Relaxed surfaces of K2CsSnBS5 (C2/c)

Miller indices refer to the conventional cell with roughly a = 8.1 Å, b = 11.8 Å, c = 23.9 Å, beta = 96.0°. A slab's termination, or an adsorbate's site, needn't be the most stable one. Unless it was free, the lattice is the bulk crystal's, which may come from another functional.

A (110) slab (8 B, 8 Cs, 16 K, 40 S and 8 Sn atoms), relaxed in r2SCAN+rVV10 with the first 32 atoms held:
80
Lattice="7.031 0 0 -0.7995 24.0773 0 0 0 29.9513" pbc="T T F"
S 1.248 9.032 12.58
S 3.395 12.719 12.647
Cs 0.343 18.323 12.664
B 3.016 20.297 12.839
S 4.312 9.145 12.965
S 3.88 18.763 13.031
B 2.753 8.236 13.307
S 2.781 0.647 13.362
K 6.282 0.976 13.483
K 4.504 15.676 13.566
Cs 6.31 6.235 13.696
K 6.268 11.492 13.958
S 0.442 14.565 13.962
S 2.712 6.673 14.137
S 2.131 21.125 14.22
K 3.143 3.579 14.807
K 5.446 20.81 15.144
S 6.457 3.264 15.731
S 5.877 17.716 15.814
S 1.115 9.824 15.989
K 2.321 12.897 15.993
Cs 2.278 18.154 16.256
K 4.085 8.713 16.386
K 2.306 23.413 16.468
B 5.836 16.153 16.644
S 5.807 23.742 16.589
S 4.708 5.626 16.92
S 4.276 15.244 16.986
B 5.572 4.092 17.112
Cs 1.214 6.066 17.287
S 5.193 11.67 17.304
S 0.31 15.357 17.371
K 5.582 3.687 8.329
S 1.72 3.553 9.048
S 0.87 17.903 8.999
S 3.534 10.09 9.393
Cs 4.352 18.343 9.535
K 4.633 13.138 9.586
B 0.868 16.391 9.875
K 6.452 9.069 10.035
S 1.01 24.038 10.019
S -0.185 5.885 10.128
K 4.593 23.534 10.134
B 0.819 4.416 10.383
S 2.459 15.534 10.422
S 6.404 15.527 10.545
Cs 3.35 6.481 10.575
S 0.48 11.932 10.757
S 4.873 2.536 11.018
Sn 2.588 1.984 11.062
S 2.73 21.086 11.194
Sn 2.695 10.71 11.502
Sn 1.113 14.02 11.791
S 1.093 3.679 12.062
Sn 1.196 22.7 12.249
S 5.982 22.058 12.415
S 2.606 2.331 17.536
Sn 0.361 1.689 17.703
S 0.464 20.71 17.889
Sn 0.444 10.369 18.16
Sn 5.893 13.679 18.449
S 5.859 3.303 18.757
S 3.715 21.853 18.933
Sn 6 22.405 18.89
S 1.078 12.457 19.194
S 2.185 8.862 19.406
Cs 5.239 17.908 19.376
S 6.129 8.855 19.53
B 0.738 19.973 19.569
K 3.996 0.855 19.817
S 1.743 18.504 19.823
S 0.547 0.351 19.932
K 2.136 15.32 19.916
B 0.689 7.998 20.076
Cs 4.236 6.046 20.416
K 3.955 11.251 20.365
S 5.054 14.299 20.558
S -0.162 20.836 20.903
S 0.687 6.486 20.953
K 3.006 20.702 21.623

A (114) slab (12 B, 12 Cs, 24 K, 60 S and 12 Sn atoms), relaxed in r2SCAN+rVV10 with the first 40 atoms held:
120
Lattice="7.031 0 0 1.5971 36.6311 0 0 0 29.064" pbc="T T F"
K 5.539 24.972 12.539
Cs 5.857 10.075 13.012
S 1.823 24.087 12.951
K 1.807 32.378 12.991
Sn 2.72 21.582 13.165
S 6.552 1.217 13.302
K 3.99 36.053 13.321
S 5.869 33.432 13.52
S 2.363 10.114 13.585
Sn 4.371 2.699 13.659
S 4.966 22.032 13.652
Cs 1.676 27.612 13.691
S 2.759 4.824 13.776
S 2.821 18.993 13.772
S 1.284 13.076 14.035
S 5.823 4.624 14.123
K 6.322 19.133 14.093
B 4.318 5.699 14.196
S 5.108 27.595 14.312
B 7.969 23.662 14.504
B 1.499 11.313 14.56
S 4.359 7.38 14.752
B 5.149 29.276 14.868
S 3.644 30.351 14.94
K 3.145 15.842 14.971
S 1.152 21.899 15.029
S 6.647 15.982 15.292
S 6.708 30.151 15.288
Cs 0.761 7.363 15.373
S 4.502 12.943 15.412
Sn 5.097 32.276 15.405
S 3.599 1.543 15.544
S 7.105 24.861 15.479
K 7.074 35.553 15.743
S 2.915 33.758 15.762
Sn 6.748 13.393 15.899
K 0.629 2.597 16.073
S 0.614 10.888 16.113
Cs 3.611 24.9 16.051
K 3.928 10.003 16.525
S 4.654 24.317 8.292
K 7.84 29.407 8.392
Cs 0.806 15.638 8.534
S 4.21 28.705 8.505
S 5.828 9.344 8.7
S 1.627 5.78 8.805
K 2.224 0.663 9.017
S 4.55 15.087 9.143
Sn 5.125 26.387 9.158
S 6.567 2.052 9.265
Cs 3.948 32.692 9.289
K 4.682 4.763 9.36
Sn 7.319 7.569 9.548
B 7.034 10.457 9.571
S 3.469 18.035 9.6
S 7.455 32.637 9.645
K 1.786 24.083 9.718
S 1.604 9.588 9.977
S 6.675 12.127 10.026
S 7.24 26.865 10.034
B 3.74 16.282 10.151
B 3.391 28.574 10.172
B 7.517 34.312 10.234
S 6.009 35.381 10.399
K 5.385 20.585 10.602
S 2.016 35.182 10.798
Cs 3.118 12.457 10.887
S 2.562 29.965 10.919
Sn 5.823 0.695 11.024
S 1.939 20.997 10.959
S 3.534 26.948 10.977
S 6.787 17.887 11.224
K 0.783 4.075 11.442
S 3.613 2.066 11.453
S 6.171 6.764 11.463
Sn 2.031 18.373 11.555
K 3.089 7.597 11.804
S 2.908 15.885 11.754
Cs 6.005 29.917 11.757
K 6.241 14.897 12.108
K 3.227 20.078 16.956
Cs 3.462 5.058 17.307
S 6.559 19.09 17.31
K 6.379 27.378 17.26
Sn 7.436 16.602 17.509
S 3.297 28.211 17.601
K 1.653 30.9 17.622
S 5.854 32.909 17.611
S 2.681 17.088 17.84
Sn 3.644 34.281 18.04
S 6.906 5.01 18.145
S 5.933 8.027 18.087
S 7.529 13.978 18.105
Cs 6.349 22.518 18.177
S 2.017 36.424 18.266
K 4.082 14.39 18.462
S 5.055 36.226 18.665
B 1.95 0.663 18.83
B 6.077 6.401 18.892
B 5.728 18.693 18.913
S 2.227 8.11 19.03
S 2.792 22.848 19.038
S 7.863 25.387 19.087
K 0.651 10.892 19.346
S 2.012 2.338 19.419
S 5.998 16.94 19.464
B 2.433 24.518 19.493
Sn 2.149 27.406 19.516
K 4.785 30.212 19.704
Cs 5.519 2.283 19.775
S 2.9 32.923 19.799
Sn 4.342 8.588 19.906
S 4.918 19.888 19.921
K 7.243 34.312 20.047
S 7.841 29.195 20.259
S 3.639 25.631 20.364
Cs 1.631 19.337 20.53
S 5.257 6.27 20.559
K 1.627 5.568 20.672
S 4.813 10.659 20.772

A (001) slab (4 B, 4 Cs, 8 K, 20 S and 4 Sn atoms), relaxed in r2SCAN+rVV10 with the first 26 atoms held:
40
Lattice="7.031 0 0 -2.3569 6.6242 0 0 0 40.4306" pbc="T T F"
Sn 0.077 1.24 12.545
K 1.149 5.408 13.453
S 4.65 5.513 13.788
S 0.824 2.244 14.617
K 4.325 2.349 14.952
Sn -1.634 6.517 15.86
S 0.612 6.497 16.523
S 4.5 4.487 17.343
S 6.186 0.877 17.474
K 1.185 3.549 17.614
B 3.615 5.827 18.235
S 2.751 5.563 19.758
Cs 4.353 2.314 20.215
Cs -0.743 5.91 20.215
S 0.755 2.734 20.673
B 0.795 1.832 22.196
K 2.128 4.884 22.817
S 6.321 1.068 22.957
S 2.355 1.447 23.088
S -0.842 4.436 23.908
Sn -1.614 6.546 24.57
K 4.311 2.329 25.479
S 3.236 5.662 25.813
S 1.438 0.962 26.643
K 0.363 4.296 26.977
Sn 6.288 0.079 27.886
S 2.73 2.594 8.697
Cs 1.959 6.17 8.996
B 1.715 2.158 10.074
S 1.426 0.389 10.653
K 4.697 3.991 10.825
S 0.842 3.366 11.146
S 4.801 1.232 12.056
S 5.523 2.254 28.375
S 2.185 5.266 29.287
K 2.895 1.425 29.609
S -1.843 5.715 29.775
B 3.618 4.849 30.356
Cs -0.078 3.271 31.431
S 3.555 3.75 31.735

A (025) slab (12 B, 12 Cs, 24 K, 60 S and 12 Sn atoms), relaxed in r2SCAN+rVV10 with the first 46 atoms held:
120
Lattice="8.1072 0 0 2.6669 37.4634 0 0 0 27.3545" pbc="T T F"
S 5.567 20.47 11.697
S 6.131 5.392 11.788
S 9.029 34.89 11.753
S 6.029 25.441 11.878
S 5.799 33.406 11.914
S 6.594 10.363 11.969
S 2.446 30.17 12.138
S 5.9 28.563 12.414
S 2.669 5.979 12.49
B 5.315 26.844 12.69
Sn 4.418 11.65 12.825
K 7.773 15.366 12.852
S 2.438 13.424 12.961
Cs 3.707 23.183 13.172
S 7.644 18.802 13.265
K 2.89 18.982 13.296
B 6.152 19.896 13.342
S 3.139 9.808 13.503
Cs 7.761 22.806 13.488
K 7.748 30.934 13.547
Sn 7.05 34.712 13.523
K 8.578 26.728 13.598
S 6.95 37.165 13.574
S 3.824 26.727 13.781
Sn 3.724 29.18 13.832
K 3.026 32.958 13.807
K 10.304 37.164 13.757
Cs 0.347 3.623 13.866
S 4.968 16.62 13.852
B 1.955 6.532 14.013
K 5.217 7.446 14.058
S 8.571 7.626 14.09
Cs 4.4 3.245 14.182
S 5.669 13.004 14.394
K 8.442 11.062 14.502
Sn 3.69 14.778 14.529
B 5.459 37.048 14.664
S 5.438 20.449 14.865
S 4.874 35.329 14.941
S 8.328 33.722 15.217
S 1.514 16.066 15.385
S 4.975 30.486 15.441
S 2.078 0.987 15.476
S 1.976 21.037 15.566
S 9.852 29.001 15.602
S 2.54 5.958 15.657
S 2.211 15.799 7.795
S 10.172 29.962 8.125
S 7.399 0.119 8.309
S 6.325 34.72 8.517
K 1.032 12.694 8.59
K 4.636 31.949 8.59
S 9.827 33.081 8.691
S 6.897 10.402 8.795
S 3.872 23.894 8.806
S 7.015 18.31 8.936
B 9.309 31.336 8.851
K 3.536 18.794 8.998
Sn 8.522 16.286 9.19
S 8.127 4.064 9.648
Cs 7.828 27.891 9.551
B 2.633 24.362 9.801
S 7.722 31.167 9.848
Sn 8.158 1.567 9.897
S 7.122 14.569 9.902
K 6.873 22.912 9.85
Cs 3.669 27.692 9.938
K 3.643 35.394 10.005
K 7.338 37.25 9.991
Sn 7.727 33.645 10.053
B 6.129 10.952 10.294
S 4.542 11.942 10.342
Cs 4.182 8.4 10.381
K 3.344 3.766 10.512
Cs 8.376 7.838 10.66
K 4.133 15.185 10.651
S 9.388 21.18 10.675
S 9.485 24.956 10.765
B 6.818 4.003 10.943
Sn 8.041 19.269 10.908
S 1.635 17.365 11.061
S 1.835 1.054 11.348
S 6.248 2.284 11.408
S 1.859 24.145 15.946
S 6.272 25.374 16.007
S 6.472 9.064 16.293
Sn 8.174 7.159 16.447
B 9.396 22.426 16.412
S 6.729 1.473 16.589
S 6.827 5.248 16.679
K 3.975 11.244 16.704
Cs 7.838 18.59 16.695
K 4.763 22.663 16.843
S 3.565 14.486 17.012
Cs 3.925 18.028 16.973
B 1.978 15.476 17.06
K 7.131 28.497 17.349
Sn 3.047 30.246 17.301
K 3.436 26.642 17.363
Cs 7.105 36.2 17.416
K 1.234 3.517 17.504
S 0.985 11.859 17.452
Sn 8.056 24.861 17.458
S 3.052 32.724 17.506
B 5.474 2.067 17.553
S 8.088 22.365 17.706
Cs 2.947 36.001 17.804
Sn 7.693 10.142 18.165
K 4.571 7.634 18.357
S 1.092 8.118 18.418
S 4.235 2.535 18.548
B 9.572 32.556 18.503
S 1.21 16.027 18.559
S 9.054 30.811 18.663
K 7.076 13.735 18.764
S 4.45 29.172 18.837
K 6.138 31.943 18.765
S 8.816 26.309 19.045
S 8.709 33.93 19.229
S 5.896 10.629 19.56

A (110) slab (8 B, 8 Cs, 16 K, 40 S and 8 Sn atoms), relaxed in r2SCAN+rVV10 with the first 32 atoms held:
80
Lattice="7.031 0 0 -0.7995 24.0773 0 0 0 29.2761" pbc="T T F"
S 5.922 8.721 12.243
S 1.039 12.408 12.31
Cs 5.017 18.011 12.326
B 0.659 19.985 12.502
S 1.955 8.834 12.627
S 1.524 18.452 12.694
S 0.424 0.335 13.025
B 0.396 7.925 12.969
K 3.925 0.665 13.145
K 2.147 15.364 13.228
Cs 3.953 5.924 13.358
K 3.911 11.181 13.62
S 5.116 14.253 13.624
S 0.355 6.361 13.799
S -0.225 20.813 13.882
K 0.786 3.267 14.469
K 3.089 20.499 14.807
S 4.1 2.952 15.394
S 3.52 17.405 15.477
S 5.789 9.512 15.652
K -0.036 12.585 15.656
Cs -0.079 17.842 15.918
K 1.728 8.402 16.048
K -0.051 23.101 16.131
B 3.479 15.841 16.307
S 3.451 23.43 16.251
S 2.351 5.314 16.582
S 1.92 14.932 16.649
B 3.215 3.78 16.774
Cs 5.888 5.755 16.95
S 2.836 11.358 16.966
S 4.984 15.045 17.033
S 5.421 17.654 8.705
S 6.369 3.253 8.819
S 1.206 9.823 9.047
K 4.958 20.757 9.062
K 3.958 1.221 9.167
K 2.3 12.79 9.249
Cs 1.862 17.923 9.266
K 4.158 8.708 9.606
B 5.43 16.094 9.569
S 5.993 23.796 9.647
S 4.595 5.669 9.905
S 0.003 15.238 10.027
B 5.416 4.116 10.13
Cs 1.123 6.02 10.137
S 3.964 15.24 10.244
S 5.145 11.622 10.416
Sn 0.26 1.823 10.791
S 0.504 20.814 10.861
S 2.35 2.767 11.221
Sn 0.368 10.361 11.168
Sn 5.812 13.663 11.476
S 5.529 3.237 11.781
S 3.737 21.722 11.797
Sn 5.979 22.429 11.912
Sn 4.926 1.336 17.364
S 0.137 2.044 17.479
S 5.377 20.529 17.495
Sn 5.094 10.103 17.8
Sn 3.507 13.404 18.108
S 1.525 20.998 18.055
S 3.371 2.951 18.415
Sn 3.614 21.943 18.485
S 5.761 12.144 18.86
S -0.09 8.525 19.032
Cs 2.752 17.746 19.139
B 5.49 19.649 19.147
S 3.872 8.528 19.249
S 6.311 18.097 19.371
S 4.113 24.047 19.629
B 5.476 7.671 19.707
K -0.283 15.058 19.67
Cs 2.013 5.842 20.01
K 1.574 10.975 20.028
K -0.084 22.544 20.109
K 5.948 3.008 20.214
S 2.669 13.942 20.229
S 4.537 20.513 20.457
S 5.485 6.112 20.571

A (101) slab (12 B, 12 Cs, 24 K, 60 S and 12 Sn atoms), relaxed in r2SCAN+rVV10 with the first 44 atoms held:
120
Lattice="11.4897 0 0 0 25.8567 0 0 0 27.6914" pbc="T T F"
Cs 1.731 5.72 11.96
Cs 7.967 5.72 11.96
Cs 4.014 18.648 11.96
Cs 9.267 18.648 11.96
S 2.499 9.618 12.143
S 3.246 22.546 12.143
S 10.869 11.647 12.191
S 6.366 24.575 12.191
S 6.835 2.365 12.636
S 10.4 15.294 12.636
S 10.294 8.227 13.076
S 6.94 21.155 13.076
S 4.785 4.659 13.403
S 0.96 17.587 13.403
B 5.339 2.98 13.508
B 0.406 15.908 13.508
Sn 0.652 9.765 13.576
Sn 5.092 22.693 13.576
K 4.667 7.84 13.676
K 1.078 20.768 13.676
K 3.565 12.26 13.81
K 2.18 25.188 13.81
K 7.924 10.62 13.881
K 9.31 23.549 13.881
K 10.412 2.112 14.016
K 6.822 15.04 14.016
Sn 6.397 0.187 14.116
Sn 10.837 13.115 14.116
B 11.084 6.971 14.184
B 6.151 19.9 14.184
S 10.53 5.293 14.289
S 6.705 18.221 14.289
S 4.549 1.725 14.616
S 1.196 14.653 14.616
S 1.09 7.586 15.055
S 4.655 20.515 15.055
S 8.244 0.334 15.548
S 0.621 11.233 15.5
S 8.991 13.262 15.548
S 5.124 24.161 15.5
Cs 2.223 4.232 15.731
Cs 7.475 4.232 15.731
Cs 3.522 17.16 15.731
Cs 9.759 17.16 15.731
Cs 7.496 7.675 7.811
Cs 9.739 20.603 7.811
S 0.439 0.141 8.499
S 5.306 13.069 8.499
S 8.539 10.947 8.666
S 8.696 23.875 8.666
S 1.044 3.857 8.97
S 4.7 16.786 8.97
S 4.723 9.597 9.134
S 1.022 22.525 9.134
S 10.282 6.115 9.369
S 6.953 19.043 9.369
B 10.94 4.479 9.607
B 6.294 17.408 9.607
Sn 6.486 11.191 9.817
Sn 10.748 24.12 9.817
K 10.634 9.122 10.118
K 6.601 22.05 10.118
S 4.881 6.64 10.218
K 2.729 11.97 10.166
S 0.863 19.568 10.218
K 3.016 24.898 10.166
K 8.136 0.641 10.278
Sn 0.5 1.722 10.309
B 5.401 8.335 10.309
K 9.099 13.569 10.278
Sn 5.244 14.65 10.309
B 0.344 21.263 10.309
K 4.31 3.675 10.382
K 1.435 16.603 10.382
S 10.045 3.212 10.673
S 7.189 16.14 10.673
S 6.762 8.966 11.36
S 10.473 21.894 11.36
S 2.316 1.801 11.83
S 6.423 12.643 11.79
S 3.429 14.729 11.83
S 10.811 25.571 11.79
S 8.207 8.111 15.793
S 9.028 21.039 15.793
S 5.208 10.193 15.963
S 0.537 23.121 15.963
S 0.927 0.908 16.399
S 4.818 13.837 16.399
S 4.554 6.689 17.123
S 1.191 19.617 17.123
K 10.183 6.297 17.293
Sn 6.444 8.269 17.349
K 2.498 9.223 17.348
K 7.051 19.226 17.293
Sn 10.791 21.198 17.349
K 3.247 22.151 17.348
B 11.077 1.589 17.449
S 10.51 3.279 17.385
K 9.089 10.887 17.444
B 6.157 14.518 17.449
S 6.725 16.207 17.385
K 8.145 23.815 17.444
K 3.833 0.966 17.657
K 1.912 13.894 17.657
Sn 5.189 11.597 18.006
Sn 0.556 24.526 18.006
B 5.522 5.438 18.134
B 0.223 18.366 18.134
S 4.952 3.765 18.28
S 0.792 16.693 18.28
S 10.333 0.357 18.604
S 6.902 13.285 18.604
S 7.106 6.103 18.76
S 10.128 19.031 18.76
S 6.592 9.798 19.186
S 3.158 11.576 19.159
S 10.643 22.726 19.186
S 2.586 24.504 19.159
Cs 8.01 2.841 19.725
Cs 9.224 15.769 19.725

A (113) slab (12 B, 12 Cs, 24 K, 60 S and 12 Sn atoms), relaxed in r2SCAN+rVV10 with the first 76 atoms held:
120
Lattice="7.031 0 0 -0.7598 31.9322 0 0 0 34.2172" pbc="T T F"
K 5.486 31.325 12.618
Sn 2.68 6.049 12.703
S 5.156 22.811 12.799
S 5.069 12.162 13.019
S 4.926 6.561 13.123
K 2.186 23.927 13.179
B 5.109 13.903 13.341
S 3.604 14.978 13.267
K 0.003 20.241 13.353
Sn 5.057 16.948 13.464
S 6.669 14.828 13.638
S 2.876 18.465 13.617
S 2.781 3.566 13.656
B 0.898 8.291 13.745
K 6.282 3.749 13.955
Cs 5.057 26.561 14.118
S 1.113 6.617 14.505
S 0.034 9.612 14.548
S 1.563 26.678 14.68
S 0.484 29.673 14.723
Cs 3.571 9.729 15.11
K 3.106 0.608 15.273
B 0.699 27.998 15.483
S 6.607 0.791 15.572
S 5.752 17.825 15.611
S 1.959 21.462 15.59
Sn 3.571 19.342 15.764
K 1.594 16.049 15.875
B 3.519 22.387 15.887
K 6.442 12.363 16.049
S 5.024 21.311 15.961
S 3.702 29.728 16.105
S 3.559 24.128 16.209
S 3.472 13.479 16.429
Sn 5.948 30.241 16.526
K 3.143 4.965 16.61
Cs -0.039 24.196 16.826
S 6.457 4.144 17.138
S -0.186 27.789 17.079
Cs 6.31 7.737 17.391
K 3.129 26.967 17.608
Sn 0.323 1.691 17.692
S 2.799 18.453 17.788
S 2.712 7.805 18.008
S 2.569 2.204 18.112
K -0.17 19.569 18.168
B 2.753 9.546 18.33
S 1.248 10.621 18.256
K 4.677 15.884 18.342
Sn 2.7 12.591 18.454
S 4.312 10.47 18.627
S 0.519 14.108 18.606
S -0.336 31.141 18.645
B 5.572 3.934 18.734
K 3.165 31.324 18.944
Cs 2.7 22.203 19.107
S 5.787 2.26 19.494
S 4.708 5.255 19.537
S 6.237 22.32 19.669
S 5.159 25.315 19.712
Cs 1.214 5.371 20.099
K -0.011 28.183 20.262
B 5.373 23.641 20.472
S 3.395 13.467 20.6
S -0.398 17.105 20.579
S 3.49 28.366 20.561
Sn 1.214 14.984 20.753
K 6.268 11.691 20.864
B 1.162 18.029 20.876
K 4.085 8.005 21.038
S 2.667 16.954 20.951
S 1.345 25.371 21.094
S 1.203 19.77 21.198
S 1.115 9.122 21.418
Sn 3.591 25.883 21.515
K 0.786 0.607 21.599
K 3.766 27.946 8.484
S 5.105 22.462 8.801
Cs -0.443 31.775 8.841
S 3.117 30.838 9.131
S 3.35 1.98 9.516
B 3.441 0.27 10.201
K 5.43 4.768 10.401
S 1.974 5.091 10.589
Sn 5.402 23.735 10.66
S 0.103 25.603 10.74
S 4.04 25.906 10.738
B 5.7 26.74 10.769
S 5.803 28.532 10.797
K 4 20.064 10.851
S 6.775 2.136 11.307
Sn 2.043 2.694 11.498
S 6.026 17.943 11.577
S 2.882 0.147 11.947
K 5.518 9.382 11.86
Cs 2.092 28.615 11.877
S 1.764 8.476 12.133
Cs 1.571 12.401 12.409
Cs 4.7 19.531 21.808
S 4.507 23.457 22.084
Cs 4.179 3.317 22.341
S 3.389 31.786 22.27
K 0.753 22.55 22.357
S 0.245 13.989 22.64
Sn 4.228 29.238 22.719
S -0.503 29.796 22.91
S 0.468 3.4 23.42
B 0.572 5.193 23.448
K 2.271 11.869 23.366
S 2.231 6.026 23.48
S 6.169 6.329 23.477
Sn 0.869 8.197 23.557
S 4.298 26.841 23.629
K 0.841 27.164 23.816
B 2.83 31.662 24.016
S 2.921 29.952 24.701
S 3.154 1.095 25.087
Cs 6.715 0.157 25.376
S 1.166 9.47 25.416
K 2.506 3.986 25.733
